Relaxed crystal structures

K2La2Se3 (R-3m), relaxed in r2SCAN+rVV10:
{"group": "R-3m", "cell": {"a": 4.349, "c": 45.998}, "sites": [["Se", "3a", 0, 0, 0], ["Se", "6c", 0, 0, 0.4084], ["K", "6c", 0, 0, 0.1193], ["La", "6c", 0, 0, 0.2953]]}

K2Y2Se3 (R-3m), relaxed in r2SCAN+rVV10:
{"group": "R-3m", "cell": {"a": 4.135, "c": 45.002}, "sites": [["Se", "3a", 0, 0, 0], ["Se", "6c", 0, 0, 0.4054], ["K", "6c", 0, 0, 0.1198], ["Y", "6c", 0, 0, 0.2966]]}

K2La2S3 (R-3m), relaxed in r2SCAN+rVV10:
{"group": "R-3m", "cell": {"a": 4.203, "c": 44.796}, "sites": [["S", "3a", 0, 0, 0], ["S", "6c", 0, 0, 0.4072], ["K", "6c", 0, 0, 0.1178], ["La", "6c", 0, 0, 0.2956]]}

Rb2La2S3 (R-3m), relaxed in r2SCAN+rVV10:
{"group": "R-3m", "cell": {"a": 4.232, "c": 46.539}, "sites": [["S", "3a", 0, 0, 0], ["S", "6c", 0, 0, 0.4038], ["Rb", "6c", 0, 0, 0.1166], ["La", "6c", 0, 0, 0.2972]]}

Rb2La2S3 (R-3m), relaxed in vdW-DF-cx:
{"group": "R-3m", "cell": {"a": 4.201, "c": 46.139}, "sites": [["S", "3a", 0, 0, 0], ["S", "6c", 0, 0, 0.4039], ["Rb", "6c", 0, 0, 0.1168], ["La", "6c", 0, 0, 0.2974]]}

Cs2La2S3 (R-3m), relaxed in r2SCAN+rVV10:
{"group": "R-3m", "cell": {"a": 4.26, "c": 49.048}, "sites": [["S", "3a", 0, 0, 0], ["S", "6c", 0, 0, 0.267], ["Cs", "6c", 0, 0, 0.1132], ["La", "6c", 0, 0, 0.3673]]}

Cs2La2S3 (P-6m2), relaxed in r2SCAN+rVV10:
{"group": "P-6m2", "cell": {"a": 4.26, "c": 32.187}, "sites": [["Cs", "1a", 0, 0, 0], ["S", "2h", "1/3", "2/3", 0.0771], ["La", "2i", "2/3", "1/3", 0.1245], ["S", "2g", 0, 0, 0.1771], ["La", "2h", "1/3", "2/3", 0.2293], ["S", "2i", "2/3", "1/3", 0.2784], ["Cs", "2g", 0, 0, 0.3499], ["Cs", "1f", "2/3", "1/3", 0.5]]}

Cs2La2S3 (P-3m1), relaxed in r2SCAN+rVV10:
{"group": "P-3m1", "cell": {"a": 4.259, "c": 16.311}, "sites": [["S", "1a", 0, 0, 0], ["La", "2d", "1/3", "2/3", 0.1021], ["S", "2d", "1/3", "2/3", 0.8005], ["Cs", "2c", 0, 0, 0.3405]]}
